Relaxed structures from a DFT study of SiCl4 adsorbed on AlN(0001), with NH2 on three in four of the top Al atoms and NH3 on the rest

They can include metastable forms and reference structures, such as a clean host or a free molecule. Learned potentials proposed many of the starting structures, and made any amorphous part.

A slab (Al48Cl4H36N60Si), relaxed in r2SCAN+rVV10 with the first 57 atoms held:
149
Lattice="10.7517 0 0 -5.3759 9.3113 0 0 0 33" pbc="T T F"
H 1.787 0.009 5
H -0.886 1.552 5
H 1.786 3.095 5
H 7.163 3.113 5
H 4.49 4.656 5
H 1.787 6.216 5
H 7.163 6.199 5
H -0.885 7.759 5
H 1.787 9.303 5
N 7.169 0.002 6.022
N 4.48 1.552 6.023
N 9.854 1.552 6.022
N 1.793 3.106 6.022
N 7.169 3.103 6.022
N -0.896 4.656 6.023
N 4.478 4.656 6.022
N -3.583 6.209 6.023
N 1.793 6.206 6.022
N -0.897 7.76 6.023
N 4.48 7.759 6.023
N -3.583 9.31 6.023
Al 3.621 0.063 6.587
Al 0.896 1.552 6.617
Al 6.199 1.552 6.587
Al 3.62 3.041 6.587
Al -1.755 3.167 6.587
Al 0.823 4.656 6.587
Al 6.272 4.656 6.617
Al -1.755 6.144 6.587
Al 3.62 6.271 6.587
Al 0.896 7.76 6.617
Al 6.199 7.759 6.587
Al 3.621 9.248 6.587
N 3.584 0 8.482
N 8.96 0 8.482
N 0.896 1.552 8.482
N 6.272 1.552 8.482
N -1.792 3.104 8.482
N 3.584 3.104 8.482
N 0.896 4.656 8.482
N 6.272 4.656 8.482
N -1.792 6.207 8.482
N 3.584 6.207 8.482
N -4.48 7.759 8.482
N 0.896 7.759 8.482
Al 1.792 0 9.07
Al 7.168 0 9.07
Al -0.896 1.552 9.07
Al 4.48 1.552 9.07
Al 1.792 3.104 9.07
Al 7.168 3.104 9.07
Al -0.896 4.656 9.07
Al 4.48 4.656 9.07
Al -3.584 6.207 9.07
Al 1.792 6.207 9.07
Al -0.896 7.759 9.07
Al 4.48 7.759 9.07
N 1.791 0.007 10.946
N 7.163 6.203 10.945
N -0.89 7.757 10.945
N -0.892 1.549 10.952
N 4.48 1.554 10.958
N 1.787 3.103 10.951
N 7.169 3.108 10.951
N -0.895 4.654 10.958
N 4.484 4.651 10.951
N 1.794 6.212 10.951
N 4.478 7.759 10.957
N 1.788 9.31 10.951
Al 8.954 0.003 11.567
Al 0.895 1.554 11.583
Al 6.278 1.556 11.567
Al 3.575 3.107 11.567
Al 8.96 3.097 11.568
Al 0.902 4.661 11.567
Al 6.271 4.654 11.582
Al -1.798 6.211 11.553
Al 3.586 6.199 11.565
Al -4.473 7.762 11.552
Al 0.897 7.76 11.581
Al -1.793 9.304 11.553
N -1.804 6.211 13.427
N 3.598 6.192 13.45
N -4.469 7.768 13.427
N -1.79 9.299 13.428
N 0.896 1.554 13.462
N 6.274 1.565 13.451
N -1.783 3.095 13.452
N 3.564 3.099 13.452
N 0.901 4.675 13.452
N 6.271 4.654 13.461
N 0.897 7.759 13.459
N 3.572 9.308 13.451
Al 4.474 1.544 13.971
Al -0.9 4.665 13.971
Al 4.49 7.757 13.967
Al 1.801 0.004 14.064
Al 7.153 0.006 14.087
Al 9.859 1.538 14.089
Al 1.768 3.111 14.087
Al 7.179 3.113 14.09
Al 4.487 4.631 14.082
Al 1.81 6.225 14.08
Al 7.16 6.213 14.063
Al -0.897 7.749 14.062
N 1.873 0.1 15.926
N 7 0.051 15.93
N 9.886 1.379 15.933
N 4.42 1.467 15.902
N 1.579 3.163 15.931
N 7.296 3.217 15.934
N 4.536 4.439 15.925
N -0.941 4.749 15.903
N 7.039 6.229 15.925
N 1.949 6.364 15.922
N -0.857 7.637 15.924
N 4.585 7.744 15.896
H 1.02 0.562 16.238
H 5.207 0.884 16.212
H 3.515 1.026 16.176
H -1.84 4.355 16.212
H 7.063 5.261 16.242
H -0.876 5.753 16.176
H 5.421 7.183 16.171
H -0.029 8.14 16.239
H 4.693 8.715 16.213
H 4.515 2.418 16.271
H -0.164 4.194 16.272
H 3.717 7.349 16.267
H 7.175 0.905 16.436
H 9.046 1.09 16.412
H 7.95 2.629 16.428
H 1.788 4.026 16.413
H 3.674 4.194 16.391
H 2.589 5.743 16.395
H -2.928 6.659 16.4
H -1.62 8.108 16.394
H -3.525 8.516 16.401
H -0.371 2.078 16.472
H 1.879 2.385 16.504
H 6.438 3.314 16.462
H 5.042 5.101 16.499
H 1.122 6.475 16.493
H 1.967 8.567 16.453
Cl 3.521 8.969 19.095
Cl 3.495 5.667 19.156
Cl 0.641 7.344 19.172
Si 2.557 7.339 19.813
Cl 2.6 7.373 21.834

A slab (Al48Cl4H36N60Si), relaxed in r2SCAN+rVV10 with the first 57 atoms held:
149
Lattice="10.7517 0 0 -5.3759 9.3113 0 0 0 33" pbc="T T F"
H 1.787 0.009 5
H -0.886 1.552 5
H 1.786 3.095 5
H 7.163 3.113 5
H 4.49 4.656 5
H 1.787 6.216 5
H 7.163 6.199 5
H -0.885 7.759 5
H 1.787 9.303 5
N 7.169 0.002 6.022
N 4.48 1.552 6.023
N 9.854 1.552 6.022
N 1.793 3.106 6.022
N 7.169 3.103 6.022
N -0.896 4.656 6.023
N 4.478 4.656 6.022
N -3.583 6.209 6.023
N 1.793 6.206 6.022
N -0.897 7.76 6.023
N 4.48 7.759 6.023
N -3.583 9.31 6.023
Al 3.621 0.063 6.587
Al 0.896 1.552 6.617
Al 6.199 1.552 6.587
Al 3.62 3.041 6.587
Al -1.755 3.167 6.587
Al 0.823 4.656 6.587
Al 6.272 4.656 6.617
Al -1.755 6.144 6.587
Al 3.62 6.271 6.587
Al 0.896 7.76 6.617
Al 6.199 7.759 6.587
Al 3.621 9.248 6.587
N 3.584 0 8.482
N 8.96 0 8.482
N 0.896 1.552 8.482
N 6.272 1.552 8.482
N -1.792 3.104 8.482
N 3.584 3.104 8.482
N 0.896 4.656 8.482
N 6.272 4.656 8.482
N -1.792 6.207 8.482
N 3.584 6.207 8.482
N -4.48 7.759 8.482
N 0.896 7.759 8.482
Al 1.792 0 9.07
Al 7.168 0 9.07
Al -0.896 1.552 9.07
Al 4.48 1.552 9.07
Al 1.792 3.104 9.07
Al 7.168 3.104 9.07
Al -0.896 4.656 9.07
Al 4.48 4.656 9.07
Al -3.584 6.207 9.07
Al 1.792 6.207 9.07
Al -0.896 7.759 9.07
Al 4.48 7.759 9.07
N 1.791 0.007 10.945
N 7.162 6.203 10.946
N -0.889 7.757 10.945
N -0.892 1.549 10.951
N 4.48 1.554 10.957
N 1.787 3.103 10.951
N 7.169 3.109 10.951
N -0.894 4.654 10.958
N 4.483 4.652 10.952
N 1.794 6.212 10.951
N 4.478 7.758 10.957
N 1.787 9.31 10.951
Al 8.953 0.003 11.566
Al 0.896 1.554 11.581
Al 6.278 1.556 11.566
Al 3.576 3.107 11.568
Al 8.96 3.097 11.566
Al 0.903 4.661 11.568
Al 6.271 4.654 11.583
Al -1.798 6.212 11.553
Al 3.585 6.199 11.568
Al -4.474 7.762 11.552
Al 0.898 7.759 11.582
Al -1.792 9.304 11.552
N 6.274 1.565 13.449
N -1.805 6.212 13.428
N -4.471 7.768 13.427
N -1.788 9.298 13.426
N 3.572 9.307 13.449
N 0.897 1.554 13.459
N -1.783 3.095 13.451
N 3.564 3.099 13.453
N 0.902 4.675 13.453
N 6.27 4.654 13.462
N 3.598 6.194 13.454
N 0.898 7.758 13.461
Al 4.474 1.545 13.97
Al -0.9 4.665 13.969
Al 4.489 7.759 13.972
Al 1.803 0.004 14.058
Al 7.153 0.006 14.085
Al 9.859 1.537 14.083
Al 1.768 3.11 14.087
Al 7.179 3.112 14.09
Al 4.486 4.632 14.086
Al 1.81 6.226 14.087
Al 7.159 6.214 14.064
Al -0.897 7.749 14.063
N 1.879 0.099 15.918
N 7 0.051 15.927
N 9.893 1.379 15.927
N 4.422 1.466 15.901
N 1.576 3.163 15.93
N 7.292 3.218 15.934
N 4.53 4.442 15.929
N -0.946 4.75 15.9
N 7.037 6.232 15.926
N 1.95 6.362 15.931
N -0.854 7.634 15.925
N 4.584 7.755 15.903
H 1.028 0.565 16.232
H 5.211 0.883 16.21
H 3.518 1.022 16.173
H -1.846 4.357 16.206
H 7.058 5.264 16.243
H -0.879 5.755 16.173
H 5.419 7.195 16.177
H -0.028 8.14 16.243
H 4.692 8.729 16.215
H 4.516 2.415 16.272
H -0.172 4.194 16.275
H 3.716 7.361 16.276
H 7.183 0.904 16.433
H 9.046 1.116 16.409
H -0.361 2.091 16.447
H 7.944 2.638 16.44
H 1.779 4.029 16.408
H 3.672 4.182 16.395
H 2.597 5.744 16.399
H -2.93 6.66 16.402
H -1.62 8.101 16.397
H -3.523 8.517 16.395
H 1.971 8.565 16.445
H 1.874 2.389 16.51
H 6.433 3.321 16.459
H 5.037 5.098 16.509
H 1.125 6.474 16.506
Cl -1.466 3.069 19.098
Cl 3.233 9.147 19.13
Cl 1 0.865 19.172
Si 9.877 1.264 19.805
Cl 9.827 1.294 21.826

A slab (Al48Cl4H36N60Si), relaxed in r2SCAN+rVV10 with the first 57 atoms held:
149
Lattice="10.7517 0 0 -5.3759 9.3113 0 0 0 33" pbc="T T F"
H 1.787 0.009 5
H -0.886 1.552 5
H 1.786 3.095 5
H 7.163 3.113 5
H 4.49 4.656 5
H 1.787 6.216 5
H 7.163 6.199 5
H -0.885 7.759 5
H 1.787 9.303 5
N 7.169 0.002 6.022
N 4.48 1.552 6.023
N 9.854 1.552 6.022
N 1.793 3.106 6.022
N 7.169 3.103 6.022
N -0.896 4.656 6.023
N 4.478 4.656 6.022
N -3.583 6.209 6.023
N 1.793 6.206 6.022
N -0.897 7.76 6.023
N 4.48 7.759 6.023
N -3.583 9.31 6.023
Al 3.621 0.063 6.587
Al 0.896 1.552 6.617
Al 6.199 1.552 6.587
Al 3.62 3.041 6.587
Al -1.755 3.167 6.587
Al 0.823 4.656 6.587
Al 6.272 4.656 6.617
Al -1.755 6.144 6.587
Al 3.62 6.271 6.587
Al 0.896 7.76 6.617
Al 6.199 7.759 6.587
Al 3.621 9.248 6.587
N 3.584 0 8.482
N 8.96 0 8.482
N 0.896 1.552 8.482
N 6.272 1.552 8.482
N -1.792 3.104 8.482
N 3.584 3.104 8.482
N 0.896 4.656 8.482
N 6.272 4.656 8.482
N -1.792 6.207 8.482
N 3.584 6.207 8.482
N -4.48 7.759 8.482
N 0.896 7.759 8.482
Al 1.792 0 9.07
Al 7.168 0 9.07
Al -0.896 1.552 9.07
Al 4.48 1.552 9.07
Al 1.792 3.104 9.07
Al 7.168 3.104 9.07
Al -0.896 4.656 9.07
Al 4.48 4.656 9.07
Al -3.584 6.207 9.07
Al 1.792 6.207 9.07
Al -0.896 7.759 9.07
Al 4.48 7.759 9.07
N 1.791 0.007 10.946
N 7.163 6.203 10.946
N -0.889 7.757 10.945
N -0.892 1.549 10.951
N 4.48 1.554 10.958
N 1.787 3.103 10.951
N 7.169 3.109 10.951
N -0.894 4.654 10.958
N 4.483 4.652 10.951
N 1.794 6.212 10.951
N 4.478 7.759 10.958
N 1.788 9.31 10.951
Al 8.954 0.003 11.567
Al 0.895 1.553 11.583
Al 6.278 1.556 11.565
Al 3.576 3.107 11.566
Al 8.961 3.097 11.567
Al 0.903 4.661 11.567
Al 6.271 4.655 11.582
Al -1.798 6.211 11.553
Al 3.586 6.199 11.567
Al -4.473 7.763 11.554
Al 0.898 7.759 11.581
Al -1.792 9.304 11.553
N 6.276 1.565 13.448
N -1.804 6.211 13.428
N -4.469 7.769 13.429
N -1.789 9.298 13.428
N 0.896 1.553 13.463
N -1.781 3.095 13.451
N 3.565 3.1 13.451
N 0.902 4.674 13.453
N 6.27 4.656 13.46
N 3.599 6.193 13.453
N 0.899 7.758 13.459
N 3.573 9.308 13.452
Al 4.475 1.545 13.966
Al -0.899 4.664 13.971
Al 4.49 7.758 13.971
Al 1.803 0.004 14.065
Al 7.154 0.005 14.085
Al 9.858 1.537 14.091
Al 1.769 3.11 14.086
Al 7.18 3.114 14.085
Al 4.487 4.631 14.086
Al 1.811 6.224 14.084
Al 7.16 6.213 14.065
Al -0.896 7.748 14.061
N 1.879 0.098 15.928
N 7.002 0.052 15.928
N 9.891 1.384 15.936
N 4.428 1.468 15.894
N 1.583 3.162 15.929
N 7.3 3.222 15.928
N 4.535 4.441 15.929
N -0.94 4.747 15.902
N 7.039 6.23 15.926
N 1.952 6.36 15.927
N -0.849 7.63 15.921
N 4.582 7.751 15.903
H 1.026 0.558 16.244
H 5.217 0.884 16.201
H 3.526 1.024 16.173
H -1.839 4.354 16.212
H 7.063 5.261 16.241
H -0.87 5.751 16.176
H 5.416 7.189 16.177
H -0.025 8.136 16.242
H 4.692 8.724 16.214
H 4.524 2.416 16.269
H -0.165 4.189 16.272
H 3.711 7.358 16.271
H 7.187 0.91 16.426
H 9.062 1.103 16.438
H 7.953 2.626 16.414
H 1.791 4.029 16.402
H 3.681 4.183 16.402
H 2.599 5.743 16.397
H -2.928 6.657 16.403
H -1.614 8.09 16.399
H -3.519 8.512 16.398
H -0.345 2.077 16.463
H 1.892 2.389 16.504
H 6.439 3.304 16.454
H 5.05 5.092 16.507
H 1.129 6.479 16.503
H 1.975 8.572 16.453
Cl 3.859 0.021 19.089
Cl 6.621 1.832 19.125
Cl 1.438 7.841 19.227
Si 5.741 0.141 19.815
Cl 5.686 0.204 21.836

A slab (Al48Cl4H36N60Si), relaxed in r2SCAN+rVV10 with the first 57 atoms held:
149
Lattice="10.7517 0 0 -5.3759 9.3113 0 0 0 33" pbc="T T F"
H 1.787 0.009 5
H -0.886 1.552 5
H 1.786 3.095 5
H 7.163 3.113 5
H 4.49 4.656 5
H 1.787 6.216 5
H 7.163 6.199 5
H -0.885 7.759 5
H 1.787 9.303 5
N 7.169 0.002 6.022
N 4.48 1.552 6.023
N 9.854 1.552 6.022
N 1.793 3.106 6.022
N 7.169 3.103 6.022
N -0.896 4.656 6.023
N 4.478 4.656 6.022
N -3.583 6.209 6.023
N 1.793 6.206 6.022
N -0.897 7.76 6.023
N 4.48 7.759 6.023
N -3.583 9.31 6.023
Al 3.621 0.063 6.587
Al 0.896 1.552 6.617
Al 6.199 1.552 6.587
Al 3.62 3.041 6.587
Al -1.755 3.167 6.587
Al 0.823 4.656 6.587
Al 6.272 4.656 6.617
Al -1.755 6.144 6.587
Al 3.62 6.271 6.587
Al 0.896 7.76 6.617
Al 6.199 7.759 6.587
Al 3.621 9.248 6.587
N 3.584 0 8.482
N 8.96 0 8.482
N 0.896 1.552 8.482
N 6.272 1.552 8.482
N -1.792 3.104 8.482
N 3.584 3.104 8.482
N 0.896 4.656 8.482
N 6.272 4.656 8.482
N -1.792 6.207 8.482
N 3.584 6.207 8.482
N -4.48 7.759 8.482
N 0.896 7.759 8.482
Al 1.792 0 9.07
Al 7.168 0 9.07
Al -0.896 1.552 9.07
Al 4.48 1.552 9.07
Al 1.792 3.104 9.07
Al 7.168 3.104 9.07
Al -0.896 4.656 9.07
Al 4.48 4.656 9.07
Al -3.584 6.207 9.07
Al 1.792 6.207 9.07
Al -0.896 7.759 9.07
Al 4.48 7.759 9.07
N 1.792 0.007 10.946
N 7.163 6.203 10.945
N -0.888 7.756 10.946
N -0.892 1.549 10.951
N 4.481 1.554 10.957
N 1.787 3.103 10.951
N 7.17 3.108 10.951
N -0.894 4.654 10.958
N 4.484 4.651 10.951
N 1.795 6.212 10.952
N 4.479 7.759 10.958
N 1.788 9.309 10.952
Al 8.954 0.004 11.567
Al 0.896 1.554 11.582
Al 6.279 1.556 11.566
Al 3.576 3.106 11.566
Al 8.961 3.097 11.567
Al 0.903 4.662 11.568
Al 6.271 4.654 11.581
Al -1.797 6.212 11.554
Al 3.586 6.199 11.567
Al -4.473 7.763 11.552
Al 0.898 7.759 11.583
Al -1.791 9.304 11.552
N -1.804 6.212 13.429
N -4.469 7.769 13.427
N -1.787 9.298 13.427
N 0.896 1.555 13.46
N 6.276 1.563 13.451
N -1.781 3.096 13.451
N 3.565 3.097 13.451
N 0.903 4.676 13.454
N 6.272 4.654 13.46
N 3.599 6.193 13.453
N 0.899 7.758 13.463
N 3.574 9.309 13.451
Al 4.476 1.544 13.97
Al -0.899 4.665 13.971
Al 4.491 7.759 13.969
Al 1.803 0.006 14.058
Al 7.156 0.005 14.089
Al 9.86 1.538 14.09
Al 1.77 3.111 14.086
Al 7.18 3.113 14.087
Al 4.487 4.629 14.083
Al 1.812 6.225 14.087
Al 7.159 6.214 14.062
Al -0.896 7.749 14.065
N 1.882 0.102 15.918
N 7.008 0.053 15.934
N 9.896 1.384 15.935
N 4.428 1.463 15.901
N 1.583 3.164 15.93
N 7.305 3.213 15.93
N 4.542 4.433 15.923
N -0.936 4.75 15.904
N 7.036 6.224 15.924
N 1.961 6.359 15.93
N -0.847 7.631 15.927
N 4.585 7.756 15.898
H 1.029 0.557 16.241
H 5.217 0.878 16.207
H 3.524 1.022 16.175
H -1.833 4.357 16.214
H 7.073 5.253 16.23
H -0.868 5.755 16.177
H 5.415 7.19 16.175
H -0.02 8.133 16.246
H 4.701 8.729 16.21
H 4.526 2.412 16.271
H -0.16 4.193 16.272
H 3.715 7.367 16.272
H 7.186 0.915 16.426
H 9.068 1.1 16.435
H 7.974 2.633 16.413
H 1.8 4.032 16.399
H 3.692 4.182 16.407
H 2.62 5.744 16.388
H -2.934 6.656 16.403
H -1.611 8.089 16.411
H -3.509 8.515 16.385
H -0.34 2.077 16.462
H 1.894 2.392 16.504
H 6.455 3.302 16.47
H 5.064 5.083 16.496
H 1.143 6.464 16.516
H 1.979 8.575 16.463
Cl 7.486 4.818 19.138
Cl 4.435 6.115 19.127
Cl -3.68 8.108 19.139
Si 6.335 6.345 19.796
Cl 6.321 6.343 21.819

A slab (Al48Cl4H36N60Si), relaxed in r2SCAN+rVV10 with the first 57 atoms held:
149
Lattice="10.7517 0 0 -5.3759 9.3113 0 0 0 33" pbc="T T F"
H 1.787 0.009 5
H -0.886 1.552 5
H 1.786 3.095 5
H 7.163 3.113 5
H 4.49 4.656 5
H 1.787 6.216 5
H 7.163 6.199 5
H -0.885 7.759 5
H 1.787 9.303 5
N 7.169 0.002 6.022
N 4.48 1.552 6.023
N 9.854 1.552 6.022
N 1.793 3.106 6.022
N 7.169 3.103 6.022
N -0.896 4.656 6.023
N 4.478 4.656 6.022
N -3.583 6.209 6.023
N 1.793 6.206 6.022
N -0.897 7.76 6.023
N 4.48 7.759 6.023
N -3.583 9.31 6.023
Al 3.621 0.063 6.587
Al 0.896 1.552 6.617
Al 6.199 1.552 6.587
Al 3.62 3.041 6.587
Al -1.755 3.167 6.587
Al 0.823 4.656 6.587
Al 6.272 4.656 6.617
Al -1.755 6.144 6.587
Al 3.62 6.271 6.587
Al 0.896 7.76 6.617
Al 6.199 7.759 6.587
Al 3.621 9.248 6.587
N 3.584 0 8.482
N 8.96 0 8.482
N 0.896 1.552 8.482
N 6.272 1.552 8.482
N -1.792 3.104 8.482
N 3.584 3.104 8.482
N 0.896 4.656 8.482
N 6.272 4.656 8.482
N -1.792 6.207 8.482
N 3.584 6.207 8.482
N -4.48 7.759 8.482
N 0.896 7.759 8.482
Al 1.792 0 9.07
Al 7.168 0 9.07
Al -0.896 1.552 9.07
Al 4.48 1.552 9.07
Al 1.792 3.104 9.07
Al 7.168 3.104 9.07
Al -0.896 4.656 9.07
Al 4.48 4.656 9.07
Al -3.584 6.207 9.07
Al 1.792 6.207 9.07
Al -0.896 7.759 9.07
Al 4.48 7.759 9.07
N 1.789 0.002 10.948
N -0.891 1.552 10.948
N 7.169 3.11 10.949
N 7.164 6.205 10.949
N -0.893 7.761 10.948
N 1.789 9.307 10.946
N 4.481 1.554 10.956
N 1.79 3.101 10.96
N -0.896 4.657 10.957
N 4.485 4.653 10.952
N 1.79 6.21 10.951
N 4.48 7.756 10.955
Al 8.957 0.002 11.557
Al 0.893 1.544 11.575
Al 6.281 1.554 11.559
Al 3.589 3.107 11.563
Al 8.959 3.1 11.565
Al 0.896 4.662 11.561
Al 6.274 4.657 11.586
Al -1.798 6.215 11.563
Al 3.583 6.2 11.568
Al -4.476 7.759 11.565
Al 0.895 7.76 11.58
Al -1.795 9.308 11.563
N 3.578 0.002 13.44
N 8.96 0.003 13.43
N 6.282 1.556 13.434
N -1.786 3.101 13.445
N -1.8 6.216 13.441
N 3.584 6.195 13.448
N -4.479 7.763 13.446
N 0.896 1.548 13.46
N 3.58 3.101 13.459
N 0.896 4.656 13.455
N 6.273 4.656 13.463
N 0.895 7.757 13.454
Al 4.493 1.54 13.988
Al 1.786 3.098 13.986
Al -0.907 4.664 13.992
Al 4.474 7.761 13.982
Al 9.848 1.548 14.084
Al 7.175 3.107 14.082
Al 4.489 4.651 14.101
Al 1.798 6.22 14.092
Al 7.158 6.211 14.084
Al -0.892 7.762 14.076
Al -3.587 9.304 14.093
Al 1.791 9.31 14.072
N 7.103 0.039 15.927
N 4.606 1.495 15.919
N 9.794 1.476 15.934
N 7.261 3.185 15.936
N 4.573 4.532 15.936
N -0.986 4.761 15.927
N 7.04 6.239 15.938
N 1.848 6.327 15.935
N -0.898 7.689 15.933
N 4.421 7.751 15.917
N -3.567 9.244 15.928
H 5.499 1 16.16
Cl 1.809 3.085 16.224
H -1.861 4.283 16.216
H -1.013 5.771 16.186
H 3.55 7.269 16.205
H 7.933 0.503 16.291
H 3.825 0.997 16.342
H -0.039 1.356 16.335
H 4.632 2.455 16.281
H 6.373 3.549 16.28
H 7.11 5.309 16.337
H 5.25 7.243 16.256
H -1.728 8.171 16.277
H 1.792 8.407 16.301
H 4.412 8.717 16.264
H 9.338 2.234 16.424
H 7.369 2.298 16.411
H -0.188 4.325 16.383
H 5.144 5.213 16.418
H 2.208 5.523 16.428
H 0.968 6.551 16.384
H -2.976 6.76 16.401
H -0.125 8.18 16.368
H -3.909 8.451 16.447
H 1.788 0.746 16.523
H 3.749 4.372 16.495
H 0.288 2.488 18.249
N 0.436 2.576 19.242
Cl 3.46 1.709 19.279
Cl 2.522 4.836 19.303
H -0.216 2.038 19.789
Si 1.947 2.962 19.866
Cl 1.804 2.871 21.89

A slab (Al48Cl4H36N60Si), relaxed in r2SCAN+rVV10 with the first 57 atoms held:
149
Lattice="10.7517 0 0 -5.3759 9.3113 0 0 0 33" pbc="T T F"
H 1.787 0.009 5
H -0.886 1.552 5
H 1.786 3.095 5
H 7.163 3.113 5
H 4.49 4.656 5
H 1.787 6.216 5
H 7.163 6.199 5
H -0.885 7.759 5
H 1.787 9.303 5
N 7.169 0.002 6.022
N 4.48 1.552 6.023
N 9.854 1.552 6.022
N 1.793 3.106 6.022
N 7.169 3.103 6.022
N -0.896 4.656 6.023
N 4.478 4.656 6.022
N -3.583 6.209 6.023
N 1.793 6.206 6.022
N -0.897 7.76 6.023
N 4.48 7.759 6.023
N -3.583 9.31 6.023
Al 3.621 0.063 6.587
Al 0.896 1.552 6.617
Al 6.199 1.552 6.587
Al 3.62 3.041 6.587
Al -1.755 3.167 6.587
Al 0.823 4.656 6.587
Al 6.272 4.656 6.617
Al -1.755 6.144 6.587
Al 3.62 6.271 6.587
Al 0.896 7.76 6.617
Al 6.199 7.759 6.587
Al 3.621 9.248 6.587
N 3.584 0 8.482
N 8.96 0 8.482
N 0.896 1.552 8.482
N 6.272 1.552 8.482
N -1.792 3.104 8.482
N 3.584 3.104 8.482
N 0.896 4.656 8.482
N 6.272 4.656 8.482
N -1.792 6.207 8.482
N 3.584 6.207 8.482
N -4.48 7.759 8.482
N 0.896 7.759 8.482
Al 1.792 0 9.07
Al 7.168 0 9.07
Al -0.896 1.552 9.07
Al 4.48 1.552 9.07
Al 1.792 3.104 9.07
Al 7.168 3.104 9.07
Al -0.896 4.656 9.07
Al 4.48 4.656 9.07
Al -3.584 6.207 9.07
Al 1.792 6.207 9.07
Al -0.896 7.759 9.07
Al 4.48 7.759 9.07
N 1.789 0.004 10.945
N 4.486 4.653 10.948
N 7.164 6.203 10.946
N -0.89 7.759 10.946
N -0.895 1.549 10.953
N 4.483 1.554 10.956
N 1.788 3.102 10.957
N 7.17 3.108 10.953
N -0.896 4.655 10.956
N 1.792 6.213 10.95
N 4.477 7.759 10.956
N 1.788 9.31 10.952
Al 8.953 0.001 11.572
Al 0.89 1.546 11.573
Al 6.28 1.556 11.571
Al 3.586 3.108 11.555
Al 8.96 3.099 11.574
Al 0.897 4.666 11.559
Al 6.274 4.654 11.584
Al -1.797 6.213 11.556
Al 3.584 6.199 11.567
Al -4.476 7.759 11.556
Al 0.898 7.761 11.584
Al -1.793 9.307 11.553
N 3.574 3.102 13.443
N 0.901 4.667 13.45
N -1.798 6.214 13.43
N 3.59 6.19 13.446
N -4.475 7.763 13.43
N -1.795 9.308 13.426
N 0.894 1.55 13.457
N 6.276 1.565 13.456
N -1.778 3.101 13.46
N 6.275 4.654 13.459
N 0.896 7.761 13.461
N 3.574 9.306 13.457
Al 4.478 1.544 13.981
Al 1.784 3.105 13.978
Al -0.899 4.67 13.992
Al 4.484 7.751 13.985
Al 7.154 0.004 14.097
Al 9.855 1.537 14.099
Al 7.18 3.115 14.102
Al 4.492 4.642 14.093
Al 1.807 6.227 14.094
Al 7.163 6.212 14.067
Al -0.899 7.76 14.064
Al -3.577 9.305 14.073
N 1.836 0.004 15.938
N 7.004 0.053 15.938
N 9.857 1.365 15.933
N 4.418 1.494 15.909
N 7.314 3.21 15.941
N 4.578 4.465 15.922
N -0.938 4.817 15.925
N 7.064 6.221 15.925
N 1.894 6.375 15.934
N -0.906 7.691 15.924
N 4.517 7.679 15.915
H 1.009 0.53 16.221
H 5.208 0.927 16.237
H 3.533 1.051 16.204
Cl 1.738 3.107 16.194
H 7.105 5.253 16.24
H -0.938 5.841 16.153
H 5.348 7.126 16.198
H 3.637 7.234 16.227
H 4.491 2.454 16.269
H -1.814 4.39 16.252
H -1.693 8.177 16.341
H -0.094 8.202 16.264
H -3.701 8.386 16.314
H 4.6 8.63 16.284
H 7.148 0.925 16.426
H 9.011 1.007 16.354
H 8 2.643 16.417
H -0.151 4.374 16.393
H 5.196 5.087 16.426
H 2.189 5.548 16.436
H -2.911 6.663 16.402
H 1.039 6.674 16.388
H 6.474 3.297 16.498
H 3.733 4.377 16.466
H 1.966 8.592 16.496
H -0.448 2.003 16.576
H 2.164 0.865 17.892
N 2.237 1.018 18.895
Cl -0.106 3.074 19.246
H 2.353 0.163 19.414
Cl 3.023 3.997 19.35
Si 1.785 2.408 19.705
Cl 1.836 1.997 21.696
